Relaxed structures from a DFT study of these cases:
- the reaction O-H* + MoOCl4 → O-MoOCl3* + HCl at a full inhibitor layer of (dimethylamino)trimethylsilane (bound by SiMe3(NMe2) + H* → SiC3H9* + C2H7N; 2.8 per nm²), less one molecule per cell, on amorphous SiO2 with 4.1 OH per nm²
- MoOCl4 adsorbed on a full inhibitor layer of (dimethylamino)trimethylsilane (bound by SiMe3(NMe2) + H* → SiC3H9* + C2H7N; 2.8 per nm²), less one molecule per cell, on amorphous SiO2 with 4.1 OH per nm²
- the reaction O-[C3H9Si]* + MoOCl4 → O-MoOCl3* + [C3H9Si]Cl at a full inhibitor layer of (dimethylamino)trimethylsilane (bound by SiMe3(NMe2) + H* → SiC3H9* + C2H7N; 2.8 per nm²), less one molecule per cell, on amorphous SiO2 with 4.1 OH per nm²
- the reaction O-H* + MoOCl4 → O-MoOCl3* + HCl at a full inhibitor layer of (dimethylamino)trimethylsilane (bound by SiMe3(NMe2) + H* → SiC3H9* + C2H7N; 2.8 per nm²) on amorphous SiO2 with 4.1 OH per nm²
- the reaction O-[C3H9Si]* + MoOCl4 → O-MoCl4(O[C3H9Si])* at a full inhibitor layer of (dimethylamino)trimethylsilane (bound by SiMe3(NMe2) + H* → SiC3H9* + C2H7N; 2.8 per nm²) on amorphous SiO2 with 4.1 OH per nm²
- MoOCl4 adsorbed on a full inhibitor layer of (dimethylamino)trimethylsilane (bound by SiMe3(NMe2) + H* → SiC3H9* + C2H7N; 2.8 per nm²) on amorphous SiO2 with 4.1 OH per nm²

They can include metastable forms and reference structures, such as a clean host or a free molecule. Learned potentials proposed many of the starting structures, and made any amorphous part.

A slab (C12Cl3H43MoO61Si33), relaxed in r2SCAN+rVV10 with the first 34 atoms held:
153
Lattice="12.0481 0 0 -0.1842 12.0409 0 0 0 30" pbc="T T F"
H 6.495 8.504 6
H 1.397 2.37 6.221
H 5.891 4.253 6.189
H 11.44 11.547 6.235
O 0.269 11.591 6.618
O 0.771 2.226 6.933
O 8.161 3.645 7.092
H 10.633 4.226 7.212
Si 6.606 3.958 7.436
Si 6.571 8.685 7.449
Si 0.771 0.764 7.654
O 7.192 10.182 7.744
H 2.94 4.14 7.884
Si 9.444 3.98 8.027
O 5.941 2.668 8.148
O 7.549 7.546 8.092
O 5.076 8.57 8.086
O 2.237 0.405 8.21
O 6.488 5.182 8.481
O 9.145 0.083 8.704
O 11.695 0.874 8.784
O 9.067 5.368 8.81
O 3.884 10.753 8.875
O 9.703 2.679 8.951
Si 7.654 6.183 8.968
Si 7.948 10.878 9.001
Si 3.326 0.06 9.346
Si 10.2 1.178 9.301
Si 4.285 9.267 9.312
O 8.806 9.659 9.647
O 2.968 8.441 9.835
O 6.863 11.426 10.101
O 5.329 9.28 10.562
O 2.308 11.819 10.685
Si 2.993 4.309 9.328
O 2.996 5.903 9.468
O 4.466 1.165 9.661
Si 5.344 2.524 9.65
O 4.356 3.746 9.985
O 1.772 3.627 10.149
O 7.35 6.445 10.547
Si 2.842 7.028 10.586
O 6.54 2.657 10.736
O 10.333 1.097 10.908
Si 9.224 9.487 11.212
O 1.404 6.794 11.312
O 10.706 10.038 11.46
O 11.746 3.266 11.601
O 4.132 7.035 11.586
O 9.046 3.176 11.699
Si 1.313 3.34 11.679
Si 7.126 11.48 11.705
O 9.013 7.982 11.763
Si 10.448 2.365 11.932
Si 7.595 2.489 11.943
Si 4.966 8.409 11.912
Si 7.667 7.099 11.993
Si 2.001 0.332 12.118
O 7.852 0.899 12.086
O 8.249 10.412 12.086
O 2.021 1.964 12.203
O 0.286 11.946 12.33
O 6.4 7.98 12.521
O 1.737 4.594 12.653
O 5.921 11.123 12.719
Si 1.207 6.134 12.791
O 3.95 9.274 12.818
Si 11.402 10.707 12.76
O 7.916 6.012 13.172
O 0.348 9.513 13.228
O 2.733 11.658 13.253
O 10.675 1.834 13.432
O 7.067 2.967 13.396
O 11.789 6.088 13.491
O 1.946 7.252 13.73
O 10.317 11.302 13.835
Si 3.378 10.316 13.91
H 4.166 2.793 14.055
O 9.486 4.257 14.302
Si 1.167 8.595 14.271
Si 5.947 11.338 14.346
H 4.718 4.426 14.435
Si 10.138 0.737 14.493
Si 8.723 5.661 14.513
O 6.049 0.881 14.558
Si 7.192 2.009 14.718
O 8.607 1.213 14.808
C 4.192 3.554 14.837
O 9.769 6.842 14.883
O 2.328 9.53 14.861
O 4.559 10.737 14.899
H 3.161 3.849 15.036
Si 11.369 6.642 14.985
H 1.399 2.185 15.124
H 9.865 3.848 15.094
O 7.16 10.67 15.147
O 0.031 8.078 15.293
H 1.42 11.438 15.744
O 10.869 0.807 15.909
O 7.814 5.534 15.906
O 6.696 2.836 16.017
H 0.402 3.334 16.025
C 1.051 2.461 16.125
O 11.819 5.702 16.214
H 4.101 0.619 16.293
H 2.823 5.704 16.327
Si 5.047 2.949 16.378
H 8.679 8.386 16.379
H 2.528 7.435 16.504
H 9.726 9.789 16.495
H 1.928 2.761 16.699
C 0.989 11.514 16.74
Si 7.4 10.465 16.796
Si 0.154 1.01 16.866
C 8.841 9.311 16.928
H 0.384 10.618 16.91
C 2.436 6.468 17.002
H 5.401 8.978 17.02
C 4.392 1.339 17.055
Cl 9.459 3.442 17.227
H 9.019 0.37 17.393
H 7.326 0.825 17.501
H 5.014 5.192 17.462
C 5.801 9.854 17.534
H 5.041 10.636 17.474
H 1.817 11.497 17.452
Si 0.689 6.152 17.563
C 8.029 0.009 17.668
H 5.142 0.87 17.696
H 3.524 1.539 17.688
Mo 8.279 5.395 17.709
H 11.51 8.329 17.744
C 4.829 4.164 17.757
O 9.603 6.353 17.939
H 3.09 6.504 17.877
H 9.064 9.063 17.968
H 3.785 4.112 18.08
H 0.997 3.817 18.42
Cl 6.681 6.892 18.357
C 0.073 7.709 18.4
C 11.677 1.203 18.64
H 5.441 3.924 18.629
H 5.938 9.606 18.589
H 0.935 8.308 18.706
H 7.852 11.843 18.744
H 11.054 2.07 18.844
C 0.593 4.759 18.788
H 11.128 0.31 18.952
H 11.607 4.582 19.094
H 0.519 1.271 19.272
H 11.534 7.484 19.291
Cl 7.901 4.333 19.735
H 1.154 5.04 19.684

A slab (C12H44O60Si33), relaxed in r2SCAN+rVV10 with the first 34 atoms held:
149
Lattice="12.0481 0 0 -0.1842 12.0409 0 0 0 27.5" pbc="T T F"
H 6.495 8.504 6
H 1.397 2.37 6.221
H 5.891 4.253 6.189
H 11.44 11.547 6.235
O 0.269 11.591 6.618
O 0.771 2.226 6.933
O 8.161 3.645 7.092
H 10.633 4.226 7.212
Si 6.606 3.958 7.436
Si 6.571 8.685 7.449
Si 0.771 0.764 7.654
O 7.192 10.182 7.743
H 2.94 4.14 7.884
Si 9.444 3.98 8.027
O 5.941 2.668 8.148
O 7.549 7.546 8.092
O 5.076 8.57 8.086
O 2.237 0.405 8.21
O 6.488 5.182 8.481
O 9.145 0.083 8.704
O 11.695 0.874 8.784
O 9.067 5.368 8.81
O 3.884 10.753 8.875
O 9.703 2.679 8.951
Si 7.654 6.183 8.968
Si 7.948 10.878 9
Si 3.326 0.06 9.347
Si 10.2 1.178 9.301
Si 4.285 9.267 9.312
O 8.806 9.659 9.647
O 2.968 8.441 9.835
O 6.863 11.426 10.101
O 5.329 9.28 10.562
O 2.308 11.819 10.685
Si 3.023 4.308 9.327
O 3.075 5.902 9.462
O 4.474 1.155 9.657
Si 5.362 2.506 9.664
O 4.374 3.729 9.994
O 1.787 3.652 10.145
O 7.291 6.464 10.513
Si 2.877 7.025 10.573
O 6.516 2.599 10.808
O 10.332 1.096 10.902
Si 9.195 9.451 11.21
O 1.426 6.79 11.255
O 11.707 3.302 11.525
O 10.674 10 11.464
O 4.129 7.058 11.614
O 9.016 3.154 11.735
Si 1.273 3.349 11.652
O 9.01 7.938 11.727
Si 7.11 11.451 11.723
Si 10.441 2.374 11.907
Si 4.976 8.423 11.936
Si 7.595 2.415 12.003
Si 7.661 7.064 11.96
Si 1.951 0.326 12.096
O 7.922 0.838 12.094
O 8.188 10.334 12.098
O 1.943 1.957 12.183
O 0.255 11.88 12.264
O 6.412 7.961 12.524
O 1.674 4.592 12.651
Si 1.17 6.143 12.718
Si 11.399 10.649 12.748
O 5.911 11.202 12.789
O 3.986 9.294 12.883
O 7.955 5.89 13.014
O 2.647 11.641 13.242
O 11.687 6.198 13.255
O 0.295 9.433 13.253
O 10.755 1.84 13.387
O 7.111 2.781 13.511
O 1.913 7.204 13.724
O 10.363 11.274 13.846
Si 3.306 10.333 13.931
Si 1.123 8.525 14.299
O 9.443 4.166 14.383
Si 8.632 5.578 14.448
Si 5.922 11.227 14.439
Si 10.348 0.737 14.486
H 4.086 3.187 14.808
H 5.176 4.579 14.803
Si 11.272 6.567 14.8
O 9.68 6.782 14.806
O 6.325 0.701 14.909
O 8.838 1.125 14.944
Si 7.41 1.889 14.859
H 10.245 4.101 14.917
O 2.25 9.521 14.877
O 4.42 10.883 14.932
H 5.621 7.303 14.967
O 6.886 10.155 15.155
O 0 7.916 15.305
C 4.552 3.949 15.439
O 7.517 5.51 15.61
H 4.268 8.235 15.641
O 11.326 0.876 15.754
H 3.759 4.586 15.837
O 11.706 5.342 15.756
C 5.259 7.832 15.849
H 7.431 4.594 15.926
O 7.084 2.822 16.149
H 8.771 8.203 16.405
Si 6.457 9.135 16.431
H 10.823 9.851 16.364
H 2.058 3.558 16.594
H 5.153 7.084 16.641
H 0.518 2.73 16.736
H 1.517 11.171 16.708
H 4.452 0.967 16.76
Si 5.566 3.191 16.808
H 9.376 10.7 16.893
H 2.245 6.574 16.959
C 7.976 8.327 17.137
C 10.43 10.526 17.125
Si 11.532 0.092 17.207
C 1.157 3.48 17.204
Si 0.277 5.108 17.289
H 1.872 0.742 17.402
C 4.766 1.677 17.525
H 7.708 7.331 17.493
H 4.724 10.589 17.511
C 1.119 11.855 17.461
C 1.467 6.472 17.721
H 6.407 5.302 17.837
H 0.973 7.439 17.825
C 5.688 10.162 17.788
H 8.367 8.899 17.978
H 3.881 1.979 18.092
H 10.144 4.316 18.146
H 10.473 10.003 18.084
H 6.356 10.979 18.076
H 5.435 1.16 18.215
H 1.448 3.118 18.193
C 5.905 4.399 18.184
H 9.741 1.401 18.275
C 10.863 5.086 18.439
H 10.343 6.048 18.414
H 1.309 11.408 18.441
C 10.77 1.146 18.544
H 4.961 4.699 18.648
H 11.311 2.077 18.715
H 1.963 6.242 18.668
H 5.542 9.537 18.674
H 6.523 3.94 18.96
H 10.738 0.6 19.49
H 11.155 4.891 19.474

A slab (C12Cl4H44MoO61Si33), relaxed in r2SCAN+rVV10 with the first 34 atoms held:
155
Lattice="12.0481 0 0 -0.1842 12.0409 0 0 0 30" pbc="T T F"
H 6.495 8.504 6
H 1.397 2.37 6.221
H 5.891 4.253 6.189
H 11.44 11.547 6.235
O 0.269 11.591 6.618
O 0.771 2.226 6.933
O 8.161 3.645 7.092
H 10.633 4.226 7.212
Si 6.606 3.958 7.436
Si 6.571 8.685 7.449
Si 0.771 0.764 7.654
O 7.192 10.182 7.744
H 2.94 4.14 7.884
Si 9.444 3.98 8.027
O 5.941 2.668 8.148
O 7.549 7.546 8.092
O 5.076 8.57 8.086
O 2.237 0.405 8.21
O 6.488 5.182 8.481
O 9.145 0.083 8.704
O 11.695 0.874 8.784
O 9.067 5.368 8.81
O 3.884 10.753 8.875
O 9.703 2.679 8.951
Si 7.654 6.183 8.968
Si 7.948 10.878 9.001
Si 3.326 0.06 9.346
Si 10.2 1.178 9.301
Si 4.285 9.267 9.312
O 8.806 9.659 9.647
O 2.968 8.441 9.835
O 6.863 11.426 10.101
O 5.329 9.28 10.562
O 2.308 11.819 10.685
Si 3.008 4.306 9.328
O 3.039 5.9 9.476
O 4.476 1.159 9.664
Si 5.359 2.517 9.663
O 4.365 3.735 9.99
O 1.779 3.627 10.142
O 7.304 6.469 10.51
Si 2.857 7.029 10.585
O 6.525 2.653 10.797
O 10.338 1.1 10.903
Si 9.182 9.475 11.216
O 1.411 6.787 11.285
O 10.662 10.03 11.45
O 11.732 3.276 11.575
O 4.12 7.06 11.615
Si 1.298 3.333 11.663
O 9.019 7.963 11.738
Si 7.102 11.487 11.724
O 9.049 3.166 11.772
Si 10.46 2.35 11.939
Si 4.994 8.406 11.936
O 7.929 0.878 12.034
Si 7.606 2.453 11.986
Si 7.691 7.053 11.958
Si 1.968 0.327 12.094
O 8.167 10.356 12.105
O 1.985 1.953 12.199
O 0.264 11.905 12.255
O 6.426 7.928 12.523
O 1.724 4.577 12.644
Si 1.175 6.109 12.744
Si 11.449 10.635 12.714
O 5.906 11.326 12.815
O 4.047 9.291 12.913
O 8.055 5.857 12.961
O 0.399 9.426 13.121
O 2.665 11.614 13.214
O 11.707 6.087 13.33
O 10.764 1.778 13.411
O 7.095 2.802 13.5
O 1.916 7.18 13.738
Si 3.321 10.323 13.933
O 10.46 11.2 13.884
Si 1.13 8.527 14.247
Si 10.323 0.655 14.484
O 9.368 4.109 14.456
Si 8.592 5.546 14.452
Si 5.875 11.36 14.466
O 8.745 0.942 14.728
Si 7.435 1.873 14.794
Si 11.3 6.535 14.859
O 9.696 6.662 14.92
O 2.252 9.511 14.862
O 4.397 10.925 14.948
O 6.206 0.848 14.977
H 5.751 7.446 15.022
H 1.809 0.325 15.231
H 9.898 3.929 15.246
O -0.07 7.99 15.193
O 6.888 10.341 15.177
O 7.285 5.61 15.386
H 4.385 8.304 15.771
O 11.082 0.855 15.877
C 5.405 7.947 15.924
O 11.9 5.519 15.961
H 4.319 2.665 16.114
O 7.472 2.726 16.215
H 11.196 9.952 16.203
C 1.778 0.526 16.303
H 7.387 5.548 16.347
H 8.76 8.328 16.346
H 2.043 1.577 16.435
H 4.831 4.316 16.495
H 2.724 6.455 16.479
Si 6.51 9.339 16.474
H 3.13 3.86 16.644
H 5.362 7.188 16.713
C 4.153 3.509 16.788
H 2.372 11.959 16.769
Si 0.079 0.171 16.97
H 1.917 7.931 17.009
C 8.138 8.752 17.136
C 11.575 10.398 17.12
C 2.081 6.882 17.254
H 0.416 9.839 17.423
Cl 9.975 3.462 17.501
Si 0.501 5.909 17.458
H 1.007 3.49 17.604
H 8.686 9.582 17.587
H 4.485 10.23 17.585
Cl 8.4 0.487 17.847
C 5.557 10.287 17.785
H 5.837 11.341 17.834
H 10.982 7.775 17.899
H 8 7.986 17.903
H 10.818 10.247 17.894
Mo 7.832 2.698 18.035
H 2.643 6.854 18.192
C 0.937 4.312 18.318
Cl 7.392 5.031 18.415
C 11.277 6.863 18.421
H 3.833 0.612 18.515
O 6.104 2.488 18.487
Si 4.471 2.999 18.544
H 10.381 6.261 18.587
C 11.899 0.863 18.682
H 0.12 1.909 18.799
H 1.899 4.414 18.821
H 5.743 9.855 18.772
H 10.869 0.741 19.021
C 3.592 1.478 19.133
H 2.511 1.628 19.109
H 0.192 4.044 19.067
H 0.482 0.273 19.356
H 4.507 5.341 19.394
H 11.671 7.155 19.399
C 4.403 4.347 19.828
H 3.884 1.258 20.162
Cl 8.541 2.535 20.241
H 3.462 4.297 20.38
H 5.215 4.211 20.545

A slab (C9Cl4H36MoO61Si32), relaxed in r2SCAN+rVV10 with the first 34 atoms held:
143
Lattice="12.0481 0 0 -0.1842 12.0409 0 0 0 27.5" pbc="T T F"
H 6.495 8.504 6
H 1.397 2.37 6.221
H 5.891 4.253 6.189
H 11.44 11.547 6.235
O 0.269 11.591 6.618
O 0.771 2.226 6.933
O 8.161 3.645 7.092
H 10.633 4.226 7.212
Si 6.606 3.958 7.436
Si 6.571 8.685 7.449
Si 0.771 0.764 7.654
O 7.192 10.182 7.743
H 2.94 4.14 7.884
Si 9.444 3.98 8.027
O 5.941 2.668 8.148
O 7.549 7.546 8.092
O 5.076 8.57 8.086
O 2.237 0.405 8.21
O 6.488 5.182 8.481
O 9.145 0.083 8.704
O 11.695 0.874 8.784
O 9.067 5.368 8.81
O 3.884 10.753 8.875
O 9.703 2.679 8.951
Si 7.654 6.183 8.968
Si 7.948 10.878 9
Si 3.326 0.06 9.347
Si 10.2 1.178 9.301
Si 4.285 9.267 9.312
O 8.806 9.659 9.647
O 2.968 8.441 9.835
O 6.863 11.426 10.101
O 5.329 9.28 10.562
O 2.308 11.819 10.685
Si 3.011 4.301 9.329
O 3.03 5.897 9.462
O 4.472 1.161 9.661
Si 5.357 2.515 9.657
O 4.373 3.74 9.991
O 1.794 3.611 10.15
O 7.292 6.451 10.518
Si 2.858 7.022 10.576
O 6.542 2.635 10.763
O 10.343 1.096 10.906
Si 9.222 9.475 11.206
O 1.413 6.787 11.275
O 10.707 10.006 11.477
O 11.741 3.275 11.571
O 4.14 7.041 11.587
O 9.047 3.181 11.741
Si 1.309 3.328 11.673
O 9.014 7.959 11.7
Si 7.122 11.469 11.719
Si 10.454 2.367 11.919
Si 7.673 7.081 11.944
Si 4.972 8.409 11.921
Si 7.606 2.459 11.965
Si 2.003 0.298 12.133
O 7.902 0.875 12.075
O 8.217 10.366 12.086
O 1.974 1.932 12.205
O 0.323 11.824 12.384
O 6.414 7.97 12.527
O 1.725 4.588 12.64
Si 1.192 6.133 12.751
Si 11.386 10.626 12.81
O 5.933 11.195 12.789
O 3.991 9.26 12.879
O 7.984 5.963 13.058
O 2.77 11.642 13.251
O 10.685 1.857 13.423
O 7.092 2.873 13.445
O 11.738 6.128 13.362
O 0.184 9.375 13.395
O 1.955 7.226 13.701
O 10.281 11.287 13.812
Si 3.365 10.302 13.954
Si 1.146 8.496 14.36
Si 5.949 11.312 14.434
Si 10.219 0.723 14.482
H 4.299 3.466 14.546
Si 8.344 6.194 14.632
H 5.183 4.99 14.712
O 9.712 7.065 14.714
O 6.111 0.841 14.797
Si 7.279 1.948 14.782
H 0.511 3.243 14.848
H 6.658 7.629 14.822
O 8.688 1.15 14.853
Si 11.239 6.571 14.87
O 2.264 9.538 14.873
O 4.536 10.733 14.96
H 1.751 2.009 15.127
O 7.139 10.523 15.164
C 4.603 4.24 15.256
O 8.703 4.835 15.42
O 7.113 6.966 15.353
O 0.143 7.787 15.421
C 1.071 2.712 15.619
H 3.693 4.725 15.619
H 8.021 4.198 15.72
O 11.096 0.751 15.816
O 11.403 5.377 15.94
O 7.024 2.919 16.055
H 1.674 3.451 16.147
H 10.601 4.85 16.065
H 9.301 8.613 16.408
H 9.993 10.237 16.4
Si 5.562 3.528 16.681
H 4.427 1.324 16.812
Si 11.986 1.786 16.765
Si 7.551 10.327 16.788
C 9.249 9.594 16.877
H 9.939 3.169 17.074
Cl 3.257 7.279 17.082
H 6.22 8.255 17.162
H 1.645 0.122 17.423
H 8.553 0.578 17.354
H 6.561 5.663 17.44
C 4.603 2.158 17.492
H 5.266 9.71 17.495
H 6.799 0.471 17.552
C 6.256 9.256 17.591
C 10.766 2.837 17.708
C 7.553 11.969 17.673
H 3.629 2.552 17.795
C 0.914 0.741 17.949
C 6.075 4.811 17.918
H 9.535 9.484 17.928
Cl 1.05 9.294 18.127
H 11.235 3.718 18.152
H 5.096 1.779 18.39
H 0.256 0.079 18.517
H 10.322 2.249 18.516
Cl 1.853 4.86 18.502
H 5.198 5.186 18.452
H 1.457 1.363 18.664
H 6.761 4.387 18.656
Mo 1.62 7.154 18.67
H 6.472 9.152 18.658
H 7.679 11.776 18.742
Cl 11.464 6.766 19.114
O 2.359 7.399 20.126

A slab (C9Cl4H36MoO61Si32), relaxed in r2SCAN+rVV10 with the first 34 atoms held:
143
Lattice="12.0481 0 0 -0.1842 12.0409 0 0 0 27.5" pbc="T T F"
H 6.495 8.504 6
H 1.397 2.37 6.221
H 5.891 4.253 6.189
H 11.44 11.547 6.235
O 0.269 11.591 6.618
O 0.771 2.226 6.933
O 8.161 3.645 7.092
H 10.633 4.226 7.212
Si 6.606 3.958 7.436
Si 6.571 8.685 7.449
Si 0.771 0.764 7.654
O 7.192 10.182 7.743
H 2.94 4.14 7.884
Si 9.444 3.98 8.027
O 5.941 2.668 8.148
O 7.549 7.546 8.092
O 5.076 8.57 8.086
O 2.237 0.405 8.21
O 6.488 5.182 8.481
O 9.145 0.083 8.704
O 11.695 0.874 8.784
O 9.067 5.368 8.81
O 3.884 10.753 8.875
O 9.703 2.679 8.951
Si 7.654 6.183 8.968
Si 7.948 10.878 9
Si 3.326 0.06 9.347
Si 10.2 1.178 9.301
Si 4.285 9.267 9.312
O 8.806 9.659 9.647
O 2.968 8.441 9.835
O 6.863 11.426 10.101
O 5.329 9.28 10.562
O 2.308 11.819 10.685
Si 3.014 4.305 9.329
O 3.033 5.9 9.465
O 4.471 1.162 9.661
Si 5.358 2.515 9.659
O 4.377 3.743 9.989
O 1.798 3.619 10.154
O 7.288 6.453 10.516
Si 2.855 7.024 10.579
O 6.538 2.632 10.772
O 10.339 1.093 10.905
Si 9.22 9.471 11.205
O 1.41 6.788 11.279
O 10.706 10.002 11.469
O 11.739 3.275 11.557
O 4.134 7.045 11.593
O 9.047 3.18 11.733
Si 1.306 3.333 11.674
O 9.01 7.955 11.702
Si 7.123 11.466 11.718
Si 10.455 2.368 11.913
Si 7.669 7.078 11.944
Si 4.969 8.413 11.923
Si 7.61 2.455 11.968
Si 1.997 0.305 12.128
O 7.903 0.871 12.077
O 8.217 10.364 12.087
O 1.976 1.939 12.207
O 0.309 11.846 12.354
O 6.41 7.968 12.53
O 1.705 4.592 12.649
Si 1.177 6.14 12.756
Si 11.395 10.634 12.789
O 5.929 11.19 12.782
O 3.988 9.265 12.882
O 7.974 5.951 13.051
O 2.745 11.639 13.254
O 10.691 1.864 13.417
O 11.722 6.147 13.362
O 0.225 9.4 13.358
O 7.119 2.864 13.457
O 1.943 7.227 13.708
O 10.295 11.284 13.805
Si 3.354 10.304 13.956
Si 1.139 8.508 14.354
Si 5.947 11.3 14.427
Si 10.246 0.722 14.476
H 4.435 3.29 14.46
Si 8.329 6.176 14.628
H 5.158 4.891 14.666
O 9.685 7.064 14.712
O 6.138 0.828 14.794
Si 7.31 1.93 14.788
H 6.616 7.575 14.807
O 8.716 1.13 14.865
Si 11.221 6.595 14.872
O 2.266 9.533 14.887
H 0.617 3.266 14.976
O 4.523 10.753 14.956
C 4.617 4.092 15.181
O 7.12 10.485 15.156
H 1.908 2.09 15.282
O 7.083 6.927 15.346
O 8.706 4.821 15.417
O 0.1 7.836 15.4
H 3.643 4.483 15.479
H 8.031 4.182 15.73
O 11.145 0.754 15.792
C 1.155 2.725 15.757
O 11.392 5.4 15.942
H 10.589 4.868 16.047
O 7.051 2.888 16.07
H 9.901 10.033 16.326
H 1.671 3.472 16.365
H 9.166 8.449 16.563
Si 5.559 3.464 16.656
H 4.471 1.236 16.826
Si -0.001 1.712 16.803
Cl 2.967 6.84 16.836
Si 7.487 10.263 16.786
C 9.161 9.48 16.91
H 6.055 8.248 17.1
H 10.041 3.128 17.166
H 1.474 11.999 17.315
H 8.558 0.484 17.361
H 6.457 5.657 17.388
H 5.167 9.739 17.445
H 6.8 0.438 17.539
C 4.627 2.088 17.49
C 6.132 9.237 17.55
C 7.533 11.904 17.673
H 3.643 2.465 17.782
C 10.851 2.745 17.795
C 0.941 0.544 17.897
C 6.015 4.787 17.874
H 9.489 9.49 17.954
H 11.343 3.596 18.27
H 5.126 1.739 18.397
H 5.126 5.119 18.416
O 0.172 7.052 18.423
H 0.071 11.886 18.383
H 10.384 2.142 18.577
H 6.725 4.399 18.609
H 6.322 9.102 18.619
H 1.496 1.071 18.678
Cl 2.261 9.266 18.709
H 7.64 11.71 18.744
Mo 1.783 7.031 18.773
Cl 2.128 4.758 19.03
Cl 1.992 7.159 21.047

A slab (C9Cl4H36MoO61Si32), relaxed in r2SCAN+rVV10 with the first 34 atoms held:
143
Lattice="12.0481 0 0 -0.1842 12.0409 0 0 0 27.5" pbc="T T F"
H 6.495 8.504 6
H 1.397 2.37 6.221
H 5.891 4.253 6.189
H 11.44 11.547 6.235
O 0.269 11.591 6.618
O 0.771 2.226 6.933
O 8.161 3.645 7.092
H 10.633 4.226 7.212
Si 6.606 3.958 7.436
Si 6.571 8.685 7.449
Si 0.771 0.764 7.654
O 7.192 10.182 7.743
H 2.94 4.14 7.884
Si 9.444 3.98 8.027
O 5.941 2.668 8.148
O 7.549 7.546 8.092
O 5.076 8.57 8.086
O 2.237 0.405 8.21
O 6.488 5.182 8.481
O 9.145 0.083 8.704
O 11.695 0.874 8.784
O 9.067 5.368 8.81
O 3.884 10.753 8.875
O 9.703 2.679 8.951
Si 7.654 6.183 8.968
Si 7.948 10.878 9
Si 3.326 0.06 9.347
Si 10.2 1.178 9.301
Si 4.285 9.267 9.312
O 8.806 9.659 9.647
O 2.968 8.441 9.835
O 6.863 11.426 10.101
O 5.329 9.28 10.562
O 2.308 11.819 10.685
Si 3.011 4.302 9.329
O 3.03 5.898 9.463
O 4.472 1.161 9.662
Si 5.357 2.515 9.658
O 4.373 3.74 9.992
O 1.793 3.613 10.149
O 7.292 6.453 10.517
Si 2.857 7.023 10.577
O 6.542 2.636 10.766
O 10.342 1.097 10.907
Si 9.222 9.475 11.206
O 1.414 6.787 11.279
O 10.708 10.008 11.473
O 11.741 3.275 11.572
O 4.14 7.04 11.587
O 9.048 3.182 11.742
Si 1.311 3.328 11.673
O 9.016 7.958 11.702
Si 7.122 11.469 11.719
Si 10.455 2.367 11.92
Si 7.675 7.08 11.944
Si 4.973 8.41 11.922
Si 7.607 2.459 11.967
Si 2.004 0.3 12.133
O 7.902 0.875 12.075
O 8.217 10.366 12.087
O 1.978 1.934 12.205
O 0.322 11.831 12.379
O 6.415 7.968 12.529
O 1.726 4.588 12.642
Si 1.194 6.133 12.755
Si 11.39 10.628 12.804
O 5.931 11.195 12.788
O 3.99 9.261 12.879
O 7.986 5.956 13.053
O 2.767 11.643 13.253
O 10.688 1.856 13.424
O 7.094 2.871 13.449
O 11.739 6.122 13.366
O 0.197 9.38 13.381
O 1.956 7.225 13.705
O 10.285 11.284 13.81
Si 3.364 10.302 13.955
Si 1.146 8.5 14.357
Si 5.95 11.31 14.434
Si 10.222 0.72 14.481
H 4.307 3.464 14.564
Si 8.346 6.177 14.629
H 5.18 4.994 14.741
O 9.709 7.057 14.711
O 6.113 0.839 14.8
Si 7.283 1.944 14.785
H 6.637 7.585 14.828
O 8.691 1.143 14.854
H 0.53 3.246 14.87
Si 11.24 6.574 14.872
O 2.264 9.539 14.875
O 4.536 10.734 14.96
H 1.774 2.014 15.142
O 7.14 10.52 15.161
C 4.607 4.234 15.28
O 8.719 4.814 15.407
O 7.109 6.932 15.357
O 0.131 7.801 15.412
C 1.087 2.707 15.639
H 8.036 4.186 15.722
H 3.695 4.71 15.651
O 11.101 0.746 15.814
O 11.411 5.394 15.957
O 7.033 2.911 16.063
H 10.62 4.849 16.071
H 1.681 3.442 16.181
H 9.336 8.66 16.326
H 10.004 10.289 16.462
Si 5.574 3.518 16.698
H 4.431 1.316 16.828
Si 11.999 1.767 16.771
Si 7.553 10.318 16.785
C 9.259 9.601 16.868
H 9.969 3.174 17.091
Cl 3.218 7.267 17.099
H 6.251 8.226 17.163
H 8.51 0.588 17.347
H 1.638 0.075 17.403
C 4.618 2.147 17.511
H 6.584 5.647 17.466
H 5.272 9.668 17.468
H 6.764 0.431 17.579
C 6.268 9.232 17.582
C 10.786 2.817 17.725
C 7.535 11.955 17.678
H 3.649 2.542 17.826
C 0.923 0.703 17.94
C 6.09 4.796 17.939
H 9.52 9.412 17.914
H 11.264 3.683 18.187
Cl 0.982 9.248 18.156
H 5.12 1.762 18.401
H 0.262 0.05 18.514
H 10.327 2.221 18.518
H 5.212 5.175 18.468
Cl 1.887 4.834 18.576
H 1.486 1.314 18.651
H 6.768 4.366 18.68
Mo 1.608 7.126 18.717
H 6.471 9.144 18.653
H 7.689 11.76 18.744
Cl 11.469 6.701 19.214
O 2.372 7.409 20.154
